Relaxed structures from a DFT study of a free-standing 1.11 nm thick (111) film of Ir (Fm-3m); 5 atomic layers, with 7.8 O atoms/nm² adsorbed in an ordered layer on the top face

They can include metastable forms, forms that only their symmetry keeps from distorting, and reference structures, such as a clean host or a free molecule. Many lattices were held, and may come from another functional.

A film (10 Ir and 1 O atoms), relaxed in PBEsol:
11
Lattice="4.0861 2.3591 0 -1.362 2.3591 0 0 0 23.9" pbc="T T F"
Ir 1.373 0.793 7.576
Ir 2.735 3.152 7.578
Ir 0.015 0.009 9.736
Ir 1.369 2.364 9.739
Ir 1.373 3.937 11.918
Ir 0.01 1.578 11.951
Ir -0.022 3.132 14.152
Ir 2.733 3.15 14.162
Ir 1.383 2.369 16.277
Ir -1.338 2.372 16.389
O 2.681 4.693 18.169

A film (10 Ir and 1 O atoms), relaxed in PBEsol:
11
Lattice="4.0861 2.3591 0 -1.362 2.3591 0 0 0 23.9" pbc="T T F"
Ir 2.81 3.147 7.603
Ir 0.094 3.152 7.603
Ir -1.268 2.365 9.761
Ir 1.456 2.365 9.763
Ir 0.102 1.583 11.965
Ir 1.456 3.937 11.961
Ir 0.1 3.156 14.134
Ir 2.822 3.155 14.189
Ir 1.444 2.359 16.366
Ir 2.736 4.679 16.431
O 0.107 1.586 17.66

A film (10 Ir and 1 O atoms), relaxed in r2SCAN:
11
Lattice="4.0861 2.3591 0 -1.362 2.3591 0 0 0 23.9" pbc="T T F"
Ir 1.365 0.788 7.519
Ir 2.737 3.153 7.518
Ir 0.012 0.007 9.692
Ir 1.373 2.365 9.692
Ir 0.015 1.581 11.91
Ir 2.749 1.587 11.911
Ir 2.744 3.157 14.095
Ir 1.379 0.796 14.158
Ir 1.283 2.313 16.421
Ir 4.083 2.357 16.353
O 2.743 1.583 17.647

A film (10 Ir and 1 O atoms), relaxed in PBEsol:
11
Lattice="4.0861 2.3591 0 -1.362 2.3591 0 0 0 23.9" pbc="T T F"
Ir 0.002 3.146 7.557
Ir 2.724 3.145 7.555
Ir -1.359 2.36 9.715
Ir 1.37 2.363 9.71
Ir -0.001 1.572 11.915
Ir 1.359 3.93 11.927
Ir -0.002 3.144 14.074
Ir 2.711 3.138 14.139
Ir -1.358 2.361 16.312
Ir 1.458 2.414 16.407
O -0.039 3.122 17.606

A film (10 Ir and 1 O atoms), relaxed in r2SCAN:
11
Lattice="4.0861 2.3591 0 -1.362 2.3591 0 0 0 23.9" pbc="T T F"
Ir -0.005 3.142 7.513
Ir 2.716 3.141 7.513
Ir 1.365 2.36 9.684
Ir 2.721 4.716 9.694
Ir -0.01 1.566 11.901
Ir 1.352 3.925 11.92
Ir -0.016 3.136 14.072
Ir 2.694 3.128 14.163
Ir -1.331 2.376 16.337
Ir 1.483 2.428 16.465
O -0.019 3.134 17.654
